Relaxed structures: Ti5C4N

In Ti5C4N, one C atom in 16 (site 2 of 2) was replaced by B, P or Cl. All runs used one cell of 40 atoms, in which the atoms and the lattice relaxed.

Ti5C4N (R-3m), relaxed in r2SCAN:
{"group": "R-3m", "cell": {"a": 3.048, "c": 37.291}, "sites": [["C", "6c", 0, 0, 0.1011], ["C", "6c", 0, 0, 0.2997], ["N", "3b", 0, 0, 0.5], ["Ti", "3a", 0, 0, 0], ["Ti", "6c", 0, 0, 0.2006], ["Ti", "6c", 0, 0, 0.3996]]}

Ti5C4N (R-3m), relaxed in PBEsol:
{"group": "R-3m", "cell": {"a": 3.025, "c": 36.993}, "sites": [["C", "6c", 0, 0, 0.1009], ["C", "6c", 0, 0, 0.2997], ["N", "3b", 0, 0, 0.5], ["Ti", "3a", 0, 0, 0], ["Ti", "6c", 0, 0, 0.2004], ["Ti", "6c", 0, 0, 0.3997]]}

Ti5C4N (R-3m), relaxed in HSE06:
{"group": "R-3m", "cell": {"a": 3.032, "c": 37.083}, "sites": [["C", "6c", 0, 0, 0.1011], ["C", "6c", 0, 0, 0.2997], ["N", "3b", 0, 0, 0.5], ["Ti", "3a", 0, 0, 0], ["Ti", "6c", 0, 0, 0.2007], ["Ti", "6c", 0, 0, 0.3995]]}

Ti5C4N (R-3m), relaxed in HSE12:
{"group": "R-3m", "cell": {"a": 3.027, "c": 37.027}, "sites": [["C", "6c", 0, 0, 0.1012], ["C", "6c", 0, 0, 0.2997], ["N", "3b", 0, 0, 0.5], ["Ti", "3a", 0, 0, 0], ["Ti", "6c", 0, 0, 0.2008], ["Ti", "6c", 0, 0, 0.3995]]}

B substituting for C (site 2 of 2) in Ti5C4N (R-3m), 1 in 16, relaxed in r2SCAN:
{"group": "R3m", "cell": {"a": 6.109, "c": 37.358}, "sites": [["B", "3a", 0, 0, 0.2003], ["C", "3a", 0, 0, 0.3989], ["C", "3a", 0, 0, 0.6012], ["C", "3a", 0, 0, 0.7995], ["C", "9b", 0.0001, 0.5001, 0.3988], ["C", "9b", 0.0006, 0.5003, 0.6014], ["C", "9b", 0.1668, 0.3335, 0.5336], ["C", "9b", 0.167, 0.3339, 0.1327], ["N", "3a", 0, 0, 0.0001], ["N", "9b", 0.0003, 0.5001, 0.0001], ["Ti", "3a", 0, 0, 0.1004], ["Ti", "3a", 0, 0, 0.2993], ["Ti", "3a", 0, 0, 0.5001], ["Ti", "3a", 0, 0, 0.7007], ["Ti", "3a", 0, 0, 0.8994], ["Ti", "9b", 0.0001, 0.5, 0.7006], ["Ti", "9b", 0.0013, 0.5006, 0.1001], ["Ti", "9b", 0.0048, 0.5024, 0.4994], ["Ti", "9b", 0.1674, 0.3347, 0.6329], ["Ti", "9b", 0.1692, 0.3384, 0.2336]]}

B substituting for C (site 2 of 2) in Ti5C4N (R-3m), 1 in 16, relaxed in PBEsol:
{"group": "R3m", "cell": {"a": 6.062, "c": 37.062}, "sites": [["B", "3a", 0, 0, 0.7998], ["C", "3a", 0, 0, 0.2004], ["C", "3a", 0, 0, 0.399], ["C", "3a", 0, 0, 0.6009], ["C", "9b", 0.0001, 0.5001, 0.7998], ["C", "9b", 0.0005, 0.5002, 0.2005], ["C", "9b", 0.1667, 0.3334, 0.9344], ["C", "9b", 0.1669, 0.3338, 0.7321], ["N", "3a", 0, 0, 0.9999], ["N", "9b", 0.1668, 0.3336, 0.3332], ["Ti", "3a", 0, 0, 0.1004], ["Ti", "3a", 0, 0, 0.2995], ["Ti", "3a", 0, 0, 0.4999], ["Ti", "3a", 0, 0, 0.7005], ["Ti", "3a", 0, 0, 0.8997], ["Ti", "9b", 0.0015, 0.5007, 0.7002], ["Ti", "9b", 0.0055, 0.5028, 0.0995], ["Ti", "9b", 0.1667, 0.3334, 0.633], ["Ti", "9b", 0.1673, 0.3347, 0.2334], ["Ti", "9b", 0.1694, 0.3387, 0.834]]}

B substituting for C (site 2 of 2) in Ti5C4N (R-3m), 1 in 16, relaxed in HSE06:
{"group": "R3m", "cell": {"a": 6.077, "c": 37.147}, "sites": [["B", "3a", 0, 0, 0.7997], ["C", "3a", 0, 0, 0.2005], ["C", "3a", 0, 0, 0.3987], ["C", "3a", 0, 0, 0.6012], ["C", "9b", 0.0002, 0.5001, 0.7997], ["C", "9b", 0.0006, 0.5003, 0.2006], ["C", "9b", 0.1667, 0.3334, 0.9346], ["C", "9b", 0.167, 0.334, 0.7318], ["N", "3a", 0, 0, 0.9998], ["N", "9b", 0.1668, 0.3337, 0.3332], ["Ti", "3a", 0, 0, 0.1007], ["Ti", "3a", 0, 0, 0.2992], ["Ti", "3a", 0, 0, 0.5], ["Ti", "3a", 0, 0, 0.7008], ["Ti", "3a", 0, 0, 0.8994], ["Ti", "9b", 0.0014, 0.5007, 0.7006], ["Ti", "9b", 0.0049, 0.5025, 0.0999], ["Ti", "9b", 0.1667, 0.3334, 0.6326], ["Ti", "9b", 0.1673, 0.3346, 0.233], ["Ti", "9b", 0.169, 0.3381, 0.8339]]}

B substituting for C (site 2 of 2) in Ti5C4N (R-3m), 1 in 16, relaxed in HSE12:
{"group": "R3m", "cell": {"a": 6.068, "c": 37.096}, "sites": [["B", "3a", 0, 0, 0.7997], ["C", "3a", 0, 0, 0.2006], ["C", "3a", 0, 0, 0.3986], ["C", "3a", 0, 0, 0.6013], ["C", "9b", 0.0002, 0.5001, 0.7997], ["C", "9b", 0.0007, 0.5004, 0.2006], ["C", "9b", 0.1667, 0.3334, 0.9347], ["C", "9b", 0.167, 0.334, 0.7318], ["N", "3a", 0, 0, 0.9998], ["N", "9b", 0.1668, 0.3337, 0.3332], ["Ti", "3a", 0, 0, 0.1008], ["Ti", "3a", 0, 0, 0.2991], ["Ti", "3a", 0, 0, 0.5], ["Ti", "3a", 0, 0, 0.7009], ["Ti", "3a", 0, 0, 0.8994], ["Ti", "9b", 0.0013, 0.5006, 0.7007], ["Ti", "9b", 0.0047, 0.5024, 0.1], ["Ti", "9b", 0.1667, 0.3334, 0.6325], ["Ti", "9b", 0.1673, 0.3345, 0.233], ["Ti", "9b", 0.1689, 0.3379, 0.8338]]}

P substituting for C (site 2 of 2) in Ti5C4N (R-3m), 1 in 16, relaxed in r2SCAN:
{"group": "R3m", "cell": {"a": 6.141, "c": 37.651}, "sites": [["C", "3a", 0, 0, 0.3986], ["C", "3a", 0, 0, 0.6026], ["C", "3a", 0, 0, 0.7981], ["C", "9b", 0, 0.5, 0.3986], ["C", "9b", 0.0011, 0.5006, 0.6019], ["C", "9b", 0.1667, 0.3335, 0.5336], ["C", "9b", 0.1673, 0.3346, 0.1322], ["N", "3a", 0, 0, 0.0003], ["N", "9b", 0.0006, 0.5003, 0.0004], ["P", "3a", 0, 0, 0.2001], ["Ti", "3a", 0, 0, 0.0995], ["Ti", "3a", 0, 0, 0.3003], ["Ti", "3a", 0, 0, 0.4998], ["Ti", "3a", 0, 0, 0.7005], ["Ti", "3a", 0, 0, 0.8998], ["Ti", "9b", 0.0001, 0.5001, 0.7004], ["Ti", "9b", 0.0034, 0.5017, 0.099], ["Ti", "9b", 0.0159, 0.508, 0.4974], ["Ti", "9b", 0.1685, 0.337, 0.6341], ["Ti", "9b", 0.1752, 0.3504, 0.2358]]}

P substituting for C (site 2 of 2) in Ti5C4N (R-3m), 1 in 16, relaxed in PBEsol:
{"group": "R3m", "cell": {"a": 6.093, "c": 37.358}, "sites": [["C", "3a", 0, 0, 0.2021], ["C", "3a", 0, 0, 0.3973], ["C", "3a", 0, 0, 0.6013], ["C", "9b", 0, 0.5, 0.6013], ["C", "9b", 0.0001, 0.5, 0.7997], ["C", "9b", 0.0012, 0.5006, 0.201], ["C", "9b", 0.1672, 0.3345, 0.7316], ["N", "3a", 0, 0, 0.9996], ["N", "9b", 0.1669, 0.3339, 0.333], ["P", "3a", 0, 0, 0.7999], ["Ti", "3a", 0, 0, 0.1], ["Ti", "3a", 0, 0, 0.2997], ["Ti", "3a", 0, 0, 0.5003], ["Ti", "3a", 0, 0, 0.6995], ["Ti", "3a", 0, 0, 0.9006], ["Ti", "9b", 0.0034, 0.5017, 0.699], ["Ti", "9b", 0.0169, 0.5084, 0.0974], ["Ti", "9b", 0.1667, 0.3335, 0.6332], ["Ti", "9b", 0.1683, 0.3366, 0.2345], ["Ti", "9b", 0.1747, 0.3494, 0.836]]}

P substituting for C (site 2 of 2) in Ti5C4N (R-3m), 1 in 16, relaxed in HSE06:
{"group": "R3m", "cell": {"a": 6.107, "c": 37.433}, "sites": [["C", "3a", 0, 0, 0.2019], ["C", "3a", 0, 0, 0.3974], ["C", "3a", 0, 0, 0.6014], ["C", "9b", 0.0002, 0.5001, 0.7997], ["C", "9b", 0.0013, 0.5006, 0.2011], ["C", "9b", 0.1667, 0.3334, 0.9347], ["C", "9b", 0.1672, 0.3344, 0.7314], ["N", "3a", 0, 0, 0.9997], ["N", "9b", 0.167, 0.3339, 0.333], ["P", "3a", 0, 0, 0.7999], ["Ti", "3a", 0, 0, 0.1002], ["Ti", "3a", 0, 0, 0.2994], ["Ti", "3a", 0, 0, 0.5002], ["Ti", "3a", 0, 0, 0.6999], ["Ti", "3a", 0, 0, 0.9004], ["Ti", "9b", 0.0038, 0.5019, 0.6994], ["Ti", "9b", 0.0173, 0.5086, 0.0976], ["Ti", "9b", 0.1667, 0.3335, 0.6329], ["Ti", "9b", 0.1684, 0.3368, 0.2342], ["Ti", "9b", 0.1747, 0.3494, 0.8359]]}

P substituting for C (site 2 of 2) in Ti5C4N (R-3m), 1 in 16, relaxed in HSE12:
{"group": "R3m", "cell": {"a": 6.099, "c": 37.374}, "sites": [["C", "3a", 0, 0, 0.2019], ["C", "3a", 0, 0, 0.3974], ["C", "3a", 0, 0, 0.6014], ["C", "9b", 0.0002, 0.5001, 0.7997], ["C", "9b", 0.0013, 0.5006, 0.2011], ["C", "9b", 0.1667, 0.3334, 0.9348], ["C", "9b", 0.1672, 0.3344, 0.7314], ["N", "3a", 0, 0, 0.9997], ["N", "9b", 0.167, 0.3339, 0.333], ["P", "3a", 0, 0, 0.7999], ["Ti", "3a", 0, 0, 0.1003], ["Ti", "3a", 0, 0, 0.2993], ["Ti", "3a", 0, 0, 0.5002], ["Ti", "3a", 0, 0, 0.6999], ["Ti", "3a", 0, 0, 0.9003], ["Ti", "9b", 0.0038, 0.5019, 0.6994], ["Ti", "9b", 0.0174, 0.5087, 0.0977], ["Ti", "9b", 0.1667, 0.3335, 0.6329], ["Ti", "9b", 0.1684, 0.3369, 0.2342], ["Ti", "9b", 0.1747, 0.3494, 0.8358]]}

Cl substituting for C (site 2 of 2) in Ti5C4N (R-3m), 1 in 16, relaxed in r2SCAN:
{"group": "R3m", "cell": {"a": 6.138, "c": 37.663}, "sites": [["C", "3a", 0, 0, 0.3987], ["C", "3a", 0, 0, 0.6028], ["C", "3a", 0, 0, 0.798], ["C", "9b", 0.0004, 0.5002, 0.3986], ["C", "9b", 0.0011, 0.5005, 0.7993], ["C", "9b", 0.1668, 0.3336, 0.5336], ["C", "9b", 0.1672, 0.3343, 0.9349], ["Cl", "3a", 0, 0, 0.2002], ["N", "3a", 0, 0, 0.0004], ["N", "9b", 0.0007, 0.5004, 0.0005], ["Ti", "3a", 0, 0, 0.0996], ["Ti", "3a", 0, 0, 0.3], ["Ti", "3a", 0, 0, 0.5002], ["Ti", "3a", 0, 0, 0.7006], ["Ti", "3a", 0, 0, 0.8995], ["Ti", "9b", 0.0001, 0.5, 0.7004], ["Ti", "9b", 0.0043, 0.5021, 0.0987], ["Ti", "9b", 0.0214, 0.5107, 0.4962], ["Ti", "9b", 0.1687, 0.3373, 0.6342], ["Ti", "9b", 0.1783, 0.3567, 0.237]]}

Cl substituting for C (site 2 of 2) in Ti5C4N (R-3m), 1 in 16, relaxed in PBEsol:
{"group": "R3m", "cell": {"a": 6.091, "c": 37.355}, "sites": [["C", "3a", 0, 0, 0.3988], ["C", "3a", 0, 0, 0.6028], ["C", "3a", 0, 0, 0.7979], ["C", "9b", 0.0002, 0.5001, 0.3987], ["C", "9b", 0.0007, 0.5004, 0.7993], ["C", "9b", 0.1667, 0.3335, 0.5335], ["C", "9b", 0.167, 0.334, 0.9348], ["Cl", "3a", 0, 0, 0.2002], ["N", "3a", 0, 0, 0.0004], ["N", "9b", 0.0007, 0.5003, 0.0005], ["Ti", "3a", 0, 0, 0.0995], ["Ti", "3a", 0, 0, 0.3003], ["Ti", "3a", 0, 0, 0.5001], ["Ti", "3a", 0, 0, 0.7004], ["Ti", "3a", 0, 0, 0.8998], ["Ti", "9b", 0.0001, 0.5, 0.7002], ["Ti", "9b", 0.0038, 0.5019, 0.0986], ["Ti", "9b", 0.0206, 0.5103, 0.4964], ["Ti", "9b", 0.1684, 0.3368, 0.6343], ["Ti", "9b", 0.1777, 0.3555, 0.2369]]}

Cl substituting for C (site 2 of 2) in Ti5C4N (R-3m), 1 in 16, relaxed in HSE06:
{"group": "R3m", "cell": {"a": 6.103, "c": 37.446}, "sites": [["C", "3a", 0, 0, 0.3987], ["C", "3a", 0, 0, 0.6028], ["C", "3a", 0, 0, 0.798], ["C", "9b", 0.0005, 0.5002, 0.3986], ["C", "9b", 0.0012, 0.5006, 0.7993], ["C", "9b", 0.1668, 0.3337, 0.5336], ["C", "9b", 0.1673, 0.3345, 0.9349], ["Cl", "3a", 0, 0, 0.2002], ["N", "3a", 0, 0, 0.0004], ["N", "9b", 0.0008, 0.5004, 0.0005], ["Ti", "3a", 0, 0, 0.0997], ["Ti", "3a", 0, 0, 0.2999], ["Ti", "3a", 0, 0, 0.5002], ["Ti", "3a", 0, 0, 0.7007], ["Ti", "3a", 0, 0, 0.8994], ["Ti", "9b", 0.0001, 0.5001, 0.7004], ["Ti", "9b", 0.0044, 0.5022, 0.0987], ["Ti", "9b", 0.0213, 0.5106, 0.4963], ["Ti", "9b", 0.1686, 0.3373, 0.6341], ["Ti", "9b", 0.1783, 0.3566, 0.237]]}

Cl substituting for C (site 2 of 2) in Ti5C4N (R-3m), 1 in 16, relaxed in HSE12:
{"group": "R3m", "cell": {"a": 6.093, "c": 37.391}, "sites": [["C", "3a", 0, 0, 0.2019], ["C", "3a", 0, 0, 0.3972], ["C", "3a", 0, 0, 0.6013], ["C", "9b", 0.0004, 0.5002, 0.7998], ["C", "9b", 0.0013, 0.5006, 0.3984], ["C", "9b", 0.1669, 0.3338, 0.9348], ["C", "9b", 0.1673, 0.3346, 0.534], ["Cl", "3a", 0, 0, 0.7997], ["N", "3a", 0, 0, 0.9996], ["N", "9b", 0.1671, 0.3341, 0.3329], ["Ti", "3a", 0, 0, 0.1006], ["Ti", "3a", 0, 0, 0.2992], ["Ti", "3a", 0, 0, 0.4997], ["Ti", "3a", 0, 0, 0.7001], ["Ti", "3a", 0, 0, 0.9003], ["Ti", "9b", 0.004, 0.502, 0.6993], ["Ti", "9b", 0.0234, 0.5117, 0.0964], ["Ti", "9b", 0.1667, 0.3335, 0.6329], ["Ti", "9b", 0.1689, 0.3378, 0.2346], ["Ti", "9b", 0.1773, 0.3547, 0.8371]]}
